Relaxed point defects in Ti2C (Fd-3m)

Each is one defect in a periodic cell, named by the atoms that it adds and removes. Nearby atoms may have rearranged, and its site needn't be the most stable one. Unless it was free, the lattice is the bulk crystal's, which may come from another functional.

One interstitial He atom (C16HeTi32), relaxed in r2SCAN with the lattice free:
49
Lattice="0 0 -8.6359 8.6344 -0.0002 0 8.6345 -8.6345 -8.6359" pbc="T T T"
C 8.644 -8.625 -17.243
Ti 10.747 -8.573 -17.183
Ti 8.722 -8.547 -15.158
C 10.807 -8.626 -15.079
C 8.643 -6.462 -15.079
Ti 10.747 -6.522 -15.132
Ti 6.533 -6.424 -15.012
Ti 8.577 -6.425 -12.968
Ti 6.533 -4.368 -12.968
C 12.938 -8.625 -12.902
C 6.467 -6.462 -12.902
C 8.644 -4.331 -12.902
Ti 15.022 -8.546 -12.824
Ti 12.997 -6.521 -12.849
Ti 10.748 -4.272 -12.849
Ti 12.997 -8.573 -10.798
Ti 15.048 -6.522 -10.798
Ti 8.697 -4.272 -10.798
Ti 10.748 -2.221 -10.798
C 15.102 -8.626 -10.739
C 12.948 -6.473 -10.749
Ti 10.848 -6.421 -10.697
Ti 12.897 -4.372 -10.697
C 10.796 -4.321 -10.749
C 8.643 -2.167 -10.739
Ti 6.533 -2.102 -10.701
C 10.796 -6.473 -8.596
Ti 12.897 -6.421 -8.648
Ti 10.848 -4.373 -8.648
C 12.948 -4.321 -8.596
C 6.467 -2.168 -8.607
Ti 8.577 -2.102 -8.645
Ti 6.533 -0.057 -8.645
Ti 8.696 -6.522 -8.547
Ti 6.414 -4.272 -8.547
Ti 4.363 -2.221 -8.547
Ti 4.363 -4.271 -6.496
Ti 6.389 -2.246 -6.522
Ti 8.577 -4.369 -6.377
C 6.467 -4.331 -6.443
C 4.304 -2.167 -6.443
Ti 2.21 -2.102 -6.377
Ti 4.266 -0.057 -6.377
He 7.555 -1.079 -5.35
C 2.173 -2.168 -4.266
Ti 4.267 -2.101 -4.333
Ti 2.209 -0.057 -4.333
Ti 8.723 -2.247 -4.188
Ti 8.577 -0.057 -2.065

One interstitial H atom (C32HTi64), relaxed in r2SCAN with the lattice free:
97
Lattice="-8.6194 0 8.6194 0 -8.6194 8.6194 17.2387 17.2387 -17.2387" pbc="T T T"
C 10.779 12.933 -10.777
Ti 10.832 10.831 -10.724
Ti 12.882 12.871 -10.725
Ti 12.881 10.831 -8.675
Ti 10.831 12.871 -8.674
Ti 10.727 8.673 -8.57
Ti 8.68 10.72 -8.569
C 10.781 10.772 -8.624
C 10.781 8.619 -6.471
Ti 8.68 8.674 -6.523
Ti 10.726 10.72 -6.523
C 8.624 10.776 -6.467
C 6.469 12.931 -6.467
Ti 10.832 6.519 -6.412
Ti 12.881 8.568 -6.412
Ti 6.523 10.829 -6.414
Ti 8.571 12.877 -6.414
Ti 12.882 6.518 -4.372
Ti 10.831 8.569 -4.372
Ti 8.571 10.829 -4.366
Ti 6.523 12.877 -4.366
C 8.626 4.312 -4.311
Ti 10.725 4.365 -4.258
Ti 8.678 6.412 -4.258
C 10.779 6.465 -4.31
C 4.313 8.619 -4.309
Ti 6.414 8.674 -4.257
Ti 4.368 10.72 -4.257
C 6.469 10.776 -4.312
C 2.162 4.314 -2.156
Ti 8.678 4.365 -2.212
Ti 10.734 6.421 -2.203
C 8.627 6.465 -2.158
C 6.466 8.619 -2.156
Ti 4.367 8.673 -2.21
Ti 6.414 10.72 -2.211
C 4.313 10.772 -2.156
Ti 2.212 2.216 -2.106
Ti 4.262 4.256 -2.105
Ti 6.525 6.519 -2.105
Ti 8.564 8.569 -2.106
Ti 4.263 2.216 -0.054
Ti 2.213 4.256 -0.056
Ti 8.564 6.518 -0.054
Ti 6.525 8.568 -0.056
C 0.008 0.002 -0.002
Ti 2.115 0.046 0.042
C 2.159 2.154 -0.002
C 4.313 4.314 -0.004
Ti 4.367 6.413 0.05
C 6.466 6.468 -0.004
C 0.008 8.619 -0.004
Ti 0.059 2.102 0.052
Ti 6.414 4.367 0.051
C 2.159 0.002 2.15
Ti 0.059 0.056 2.098
Ti 2.105 2.102 2.098
Ti 4.368 4.367 2.097
Ti 6.414 6.413 2.097
C 4.313 6.468 2.149
Ti 2.212 -2.102 2.212
Ti 4.263 -0.05 2.212
Ti -2.096 2.21 2.206
C 0.006 2.155 2.151
C -2.151 4.312 2.151
Ti -0.048 4.258 2.206
C 2.162 -2.152 4.31
Ti 4.262 -2.1 4.252
Ti 2.213 -0.051 4.252
C -4.304 0.002 4.31
C -2.151 2.155 4.308
Ti -0.048 2.21 4.254
Ti -2.096 4.258 4.254
Ti 2.107 -4.253 4.362
Ti 0.06 -2.207 4.362
Ti -2.204 0.056 4.361
Ti -4.25 2.102 4.361
Ti 0.06 -4.253 6.409
Ti 2.107 -2.206 6.409
Ti -4.26 0.046 6.417
Ti -2.204 2.102 6.407
C 0.008 -2.152 6.464
Ti -2.09 -2.102 6.514
Ti -0.05 -0.051 6.515
C -2.152 0.002 6.461
C -4.304 2.154 6.461
H -5.382 -1.076 7.539
C -4.304 -4.306 8.617
C -2.152 -2.154 8.617
Ti -0.05 -2.1 8.564
Ti -2.09 -0.05 8.565
Ti -2.204 -4.254 8.671
Ti -4.26 -2.198 8.662
Ti -4.25 -4.254 10.718
Ti -2.204 -2.208 10.718
C -4.304 -2.154 10.769
C -8.614 -4.308 12.926

One interstitial N atom (C32NTi64), relaxed in r2SCAN with the lattice free:
97
Lattice="-8.614 -0.0043 8.614 0.0043 8.614 8.614 -17.2238 17.2238 17.2238" pbc="T T T"
C -2.153 2.15 4.297
Ti -4.257 2.093 4.357
C -4.317 2.146 6.451
Ti -6.477 2.217 6.522
Ti -4.354 4.241 6.502
C -6.445 4.315 6.453
Ti -8.543 2.08 8.587
Ti -6.387 4.261 8.566
Ti -2.106 8.542 8.566
C -8.61 8.606 8.609
Ti -4.245 6.399 8.657
C -8.614 2.15 10.748
Ti -8.553 8.666 10.713
Ti -6.511 10.707 10.713
Ti -10.708 2.203 10.807
Ti -8.666 4.245 10.807
Ti -6.398 6.505 10.81
C -6.452 8.607 10.758
Ti -4.351 8.552 10.81
C -8.605 10.76 10.772
Ti -10.709 4.246 12.86
C -8.61 4.304 12.911
C -6.452 6.453 12.912
Ti -6.392 8.547 12.852
C -4.298 8.607 12.911
C -10.774 10.762 12.9
Ti -8.676 10.831 12.933
Ti -8.553 6.408 12.971
Ti -10.832 8.65 12.954
Ti -12.865 10.714 12.974
Ti -12.865 8.67 15.018
Ti -10.742 10.694 14.999
Ti -8.539 12.896 14.999
Ti -10.7 6.505 15.116
C -8.605 6.467 15.065
C -10.774 8.595 15.067
Ti -8.676 8.628 15.136
Ti -15.014 10.818 15.123
C -12.902 10.764 15.069
N -8.607 10.762 15.067
C -15.066 12.918 15.065
Ti -12.962 12.859 15.122
Ti -10.704 15.116 15.122
C -8.609 15.057 15.069
C -15.066 10.76 17.223
Ti -12.962 10.817 17.163
Ti -15.014 12.86 17.165
C -12.916 12.918 17.223
C -10.763 15.071 17.223
Ti -8.662 15.116 17.163
C -17.221 17.209 17.23
Ti -15.124 8.66 17.274
Ti -17.166 10.702 17.274
Ti -10.823 12.977 17.282
Ti -12.864 15.019 17.277
Ti -15.109 17.264 17.287
Ti -12.864 12.972 19.324
Ti -10.817 15.019 19.324
Ti -17.173 17.284 19.32
Ti -19.314 10.806 19.424
Ti -17.27 12.85 19.424
C -10.763 12.918 19.376
Ti -15.017 15.125 19.43
C -12.917 15.072 19.377
C -15.073 17.228 19.38
Ti -12.97 17.172 19.43
Ti -19.334 12.87 21.457
C -17.221 12.925 21.514
C -15.073 15.075 21.533
Ti -12.97 15.125 21.477
Ti -15.019 17.174 21.479
C -12.92 17.228 21.533
Ti -17.277 19.432 21.47
Ti -15.109 12.982 21.569
Ti -17.173 15.015 21.589
Ti -19.428 17.274 21.579
Ti -15.129 15.015 23.632
Ti -21.481 17.275 23.622
Ti -19.429 19.316 23.621
Ti -17.161 21.583 23.621
C -19.377 17.216 23.679
Ti -17.277 17.165 23.737
Ti -19.319 17.165 25.779
C -23.668 19.372 25.844
Ti -21.578 19.42 25.769
C -21.518 21.52 25.825
C -19.365 23.673 25.825
Ti -17.266 23.733 25.769
Ti -19.419 21.574 25.879
Ti -23.743 19.323 27.934
Ti -21.468 21.576 27.928
Ti -19.421 23.623 27.928
C -19.365 21.52 27.978
C -21.521 23.676 27.981
Ti -21.574 23.729 30.081
Ti -23.733 21.579 30.193
Ti -23.735 23.632 32.236

One interstitial O atom (C32OTi64), relaxed in r2SCAN with the lattice free:
97
Lattice="0.0034 -8.6143 -8.6143 -8.6143 -8.6143 0.0034 -17.2251 -17.2252 -17.2251" pbc="T T T"
Ti -23.757 -32.351 -23.738
Ti -21.592 -27.946 -21.592
Ti -17.286 -23.645 -21.602
Ti -23.746 -30.106 -21.493
Ti -19.442 -25.8 -21.492
Ti -23.754 -28.066 -19.453
Ti -19.425 -23.737 -19.459
Ti -21.469 -25.782 -19.4
C -19.376 -25.85 -19.398
Ti -17.18 -21.492 -19.449
C -15.079 -21.546 -19.395
Ti -12.978 -21.591 -19.336
Ti -19.374 -25.918 -17.305
Ti -21.606 -23.686 -17.305
Ti -15.02 -21.591 -17.294
Ti -17.278 -19.332 -17.294
Ti -23.701 -25.782 -17.168
O -21.538 -25.85 -17.236
C -17.241 -25.849 -17.236
Ti -17.182 -23.753 -17.182
C -15.079 -23.694 -17.238
C -21.537 -21.553 -17.236
Ti -19.441 -21.495 -17.182
C -12.924 -21.532 -17.24
Ti -12.855 -19.399 -17.172
C -17.227 -23.694 -15.081
Ti -21.483 -21.495 -15.14
C -19.382 -21.54 -15.081
Ti -19.439 -19.442 -15.138
C -12.923 -19.397 -15.078
Ti -12.991 -17.304 -15.076
Ti -17.179 -17.185 -15.145
C -15.085 -17.236 -15.078
Ti -8.568 -17.181 -15.143
Ti -19.321 -23.634 -15.02
Ti -17.281 -21.593 -15.028
Ti -15.036 -19.348 -15.017
Ti -19.329 -21.593 -12.98
Ti -12.973 -19.331 -12.984
Ti -15.018 -17.286 -12.984
Ti -8.667 -15.027 -12.983
C -17.228 -21.541 -12.927
Ti -15.128 -21.487 -12.874
Ti -17.175 -19.44 -12.874
C -15.073 -19.385 -12.924
C -12.923 -17.235 -12.943
Ti -10.827 -17.181 -12.885
Ti -12.869 -15.139 -12.885
C -10.768 -15.08 -12.929
C -17.225 -19.385 -10.772
Ti -15.126 -19.439 -10.825
Ti -12.868 -17.18 -10.835
C -10.768 -17.237 -10.781
C -12.925 -15.08 -10.781
Ti -10.825 -15.137 -10.832
Ti -8.561 -12.873 -10.83
C -6.458 -12.924 -10.775
Ti -19.318 -19.348 -10.735
Ti -17.285 -17.286 -10.717
Ti -15.025 -15.029 -10.724
Ti -6.422 -15.016 -10.738
Ti -10.714 -17.294 -8.681
Ti -12.982 -15.026 -8.681
Ti -6.404 -12.983 -8.676
Ti -8.671 -10.717 -8.676
Ti -15.136 -17.18 -8.567
Ti -8.565 -15.144 -8.575
C -6.471 -15.077 -8.626
Ti -10.831 -12.877 -8.575
C -10.765 -10.783 -8.626
Ti -4.254 -10.834 -8.57
Ti -15.133 -15.137 -6.524
C -8.624 -15.09 -6.476
Ti -12.876 -12.877 -6.53
C -10.777 -12.937 -6.476
Ti -10.814 -10.844 -6.513
C -4.311 -10.78 -6.47
C -6.468 -8.623 -6.47
Ti -10.724 -15.036 -6.422
Ti -8.675 -12.987 -6.421
Ti -6.411 -10.723 -6.419
Ti -4.368 -8.68 -6.416
Ti -10.722 -12.987 -4.374
Ti -6.409 -8.679 -4.366
C -8.621 -12.934 -4.32
Ti -8.569 -10.834 -4.268
C -6.468 -10.78 -4.322
C -4.313 -8.625 -4.308
Ti -4.262 -6.53 -4.267
C -2.163 -6.475 -4.327
C -8.623 -10.78 -2.167
C -4.312 -6.463 -2.173
Ti -10.721 -10.723 -2.109
Ti -8.668 -8.679 -2.108
Ti -4.363 -4.369 -2.106
C -8.609 -8.625 -0.012
C -2.157 -2.166 -0.013

One interstitial F atom (C32FTi64), relaxed in r2SCAN with the lattice free:
97
Lattice="-8.6245 -0.0052 8.6245 0.0053 8.6245 8.6245 -17.2438 17.2438 17.2438" pbc="T T T"
Ti -2.084 2.197 2.221
Ti -2.086 4.244 4.267
Ti -4.243 2.087 4.381
Ti -6.36 2.208 6.546
Ti -4.345 4.249 6.536
C -6.45 4.301 6.478
Ti -2.091 6.503 6.536
Ti -6.386 4.253 8.591
Ti -2.095 8.543 8.591
C -8.609 8.609 8.633
Ti -8.543 2.071 8.73
Ti -4.242 6.4 8.691
Ti -6.507 8.665 8.688
Ti -8.554 8.667 10.734
Ti -6.509 10.712 10.734
Ti -8.664 4.236 10.846
C -10.766 4.294 10.792
Ti -6.398 6.508 10.846
C -6.452 8.609 10.788
Ti -4.35 8.556 10.846
Ti -10.716 10.822 10.836
C -8.612 10.77 10.775
Ti -6.391 8.549 12.887
C -12.925 8.605 12.943
C -10.768 10.764 12.941
Ti -8.674 10.832 12.85
C -8.606 12.925 12.941
Ti -8.554 6.396 13.005
Ti -10.832 8.651 12.989
Ti -12.872 10.706 12.993
Ti -12.872 8.655 15.044
Ti -10.858 10.696 15.034
Ti -8.538 13.016 15.034
Ti -6.497 15.03 15.044
C -10.768 8.602 15.102
C -12.933 10.758 15.096
F -8.606 10.764 15.102
C -15.076 12.919 15.1
C -8.6 15.091 15.096
Ti -8.674 8.512 15.17
Ti -15.024 10.817 15.155
Ti -12.974 12.861 15.154
Ti -10.703 15.132 15.154
Ti -12.974 10.816 17.199
Ti -15.02 12.863 17.201
Ti -8.659 15.132 17.199
Ti -10.706 17.178 17.201
Ti -17.178 10.706 17.309
C -15.076 10.761 17.257
C -12.921 12.918 17.257
Ti -10.821 12.979 17.317
Ti -12.862 15.02 17.311
C -10.761 15.078 17.257
C -17.231 17.227 17.258
Ti -15.118 17.275 17.323
C -19.39 12.918 19.408
Ti -12.862 12.972 19.358
Ti -10.815 15.02 19.358
C -12.916 15.073 19.412
C -15.072 17.229 19.415
Ti -17.173 17.279 19.363
Ti -15.122 19.33 19.363
C -17.225 19.383 19.424
Ti -17.289 12.868 19.461
Ti -15.017 15.128 19.466
Ti -12.971 17.175 19.466
Ti -19.344 12.872 21.501
Ti -12.971 15.128 21.513
Ti -15.019 17.176 21.515
Ti -17.284 19.442 21.515
Ti -15.118 12.985 21.613
Ti -17.173 15.025 21.617
C -15.072 15.077 21.568
C -21.541 17.229 21.567
Ti -19.441 17.284 21.622
C -19.386 19.386 21.566
C -17.228 21.544 21.566
Ti -15.126 21.599 21.622
C -19.386 17.228 23.724
Ti -21.487 17.286 23.669
Ti -19.437 19.33 23.668
C -21.528 19.389 23.727
Ti -17.172 21.595 23.668
Ti -15.129 23.645 23.669
C -17.231 23.686 23.727
Ti -17.284 17.177 23.78
Ti -21.589 19.441 25.831
Ti -17.284 23.747 25.831
C -23.694 19.383 25.883
C -21.537 21.542 25.881
Ti -19.438 21.595 25.933
C -19.385 23.695 25.881
Ti -21.486 21.597 27.982
Ti -19.439 23.643 27.982
C -21.541 23.698 28.037
Ti -21.594 23.752 30.138
C -23.696 23.693 30.192

One interstitial B atom (BC32Ti64), relaxed in r2SCAN with the lattice free:
97
Lattice="-8.6235 -0.0155 8.6235 0.0155 8.6235 8.6235 -17.2315 17.2316 17.2315" pbc="T T T"
C -2.153 2.159 4.3
Ti -4.256 2.112 4.352
Ti -6.407 2.205 6.509
C -4.304 2.165 6.451
Ti -4.363 4.264 6.51
C -6.463 2.142 8.61
Ti -6.408 4.248 8.555
C -4.306 4.308 8.611
C -2.148 6.466 8.611
Ti -8.566 2.087 8.664
Ti -4.249 6.408 8.655
Ti -8.563 8.678 10.71
C -8.617 2.138 10.764
Ti -10.718 2.193 10.819
Ti -8.672 4.239 10.819
Ti -6.407 6.516 10.807
C -4.308 6.468 10.754
C -6.459 8.619 10.76
Ti -4.356 8.567 10.807
Ti -10.721 4.242 12.868
C -8.623 4.297 12.924
C -6.491 6.458 12.892
Ti -6.412 8.572 12.856
C -4.298 8.651 12.892
C -10.772 10.774 12.919
Ti -8.669 10.829 12.866
Ti -8.576 6.4 12.975
Ti -10.827 8.668 12.975
Ti -12.874 10.711 12.975
Ti -12.872 8.652 15.019
Ti -10.828 10.711 15.021
Ti -8.551 12.988 15.021
C -8.628 6.448 15.075
Ti -10.727 6.508 15.134
C -10.771 8.608 15.077
Ti -8.668 8.552 15.132
Ti -15.031 10.804 15.127
C -12.931 10.752 15.079
Ti -12.998 12.882 15.145
C -6.448 12.931 15.077
Ti -10.711 8.552 17.179
C -8.606 8.608 17.234
C -15.082 10.757 17.23
Ti -12.98 10.804 17.178
Ti -15.036 12.853 17.183
Ti -8.644 15.14 17.178
Ti -15.138 8.659 17.285
Ti -17.187 10.708 17.288
C -12.922 12.889 17.262
Ti -10.807 12.967 17.298
Ti -12.845 15.005 17.268
C -10.729 15.082 17.262
Ti -15.141 10.708 19.334
Ti -12.864 12.972 19.347
Ti -10.812 15.024 19.347
Ti -17.174 17.285 19.321
Ti -19.342 10.814 19.44
C -17.242 10.763 19.389
Ti -17.293 12.863 19.44
C -10.761 12.921 19.393
Ti -15.015 15.13 19.439
C -12.912 15.072 19.399
C -15.071 17.231 19.377
Ti -12.97 17.175 19.439
Ti -19.34 12.861 21.487
C -17.237 12.916 21.543
C -15.072 15.074 21.542
Ti -12.971 15.131 21.498
Ti -15.016 17.176 21.482
C -12.914 17.232 21.542
Ti -17.28 19.44 21.473
Ti -15.132 12.972 21.598
Ti -17.175 15.018 21.599
Ti -19.431 17.295 21.578
Ti -15.116 15.017 23.643
Ti -21.469 17.266 23.616
Ti -19.436 19.344 23.634
Ti -17.184 21.596 23.634
B -21.545 15.066 23.692
C -17.215 15.076 23.702
C -19.352 17.259 23.692
C -15.099 21.512 23.692
Ti -19.346 15.142 23.769
Ti -17.267 17.175 23.75
Ti -19.316 17.18 25.807
Ti -21.593 19.436 25.786
Ti -17.276 23.753 25.786
C -17.221 17.227 25.853
Ti -23.75 17.271 25.898
Ti -19.435 21.595 25.903
Ti -23.748 19.318 27.945
Ti -21.482 21.596 27.946
Ti -19.436 23.642 27.946
C -19.38 21.54 28.008
Ti -21.606 23.766 30.116
Ti -23.758 21.575 30.202
Ti -23.729 23.613 32.24
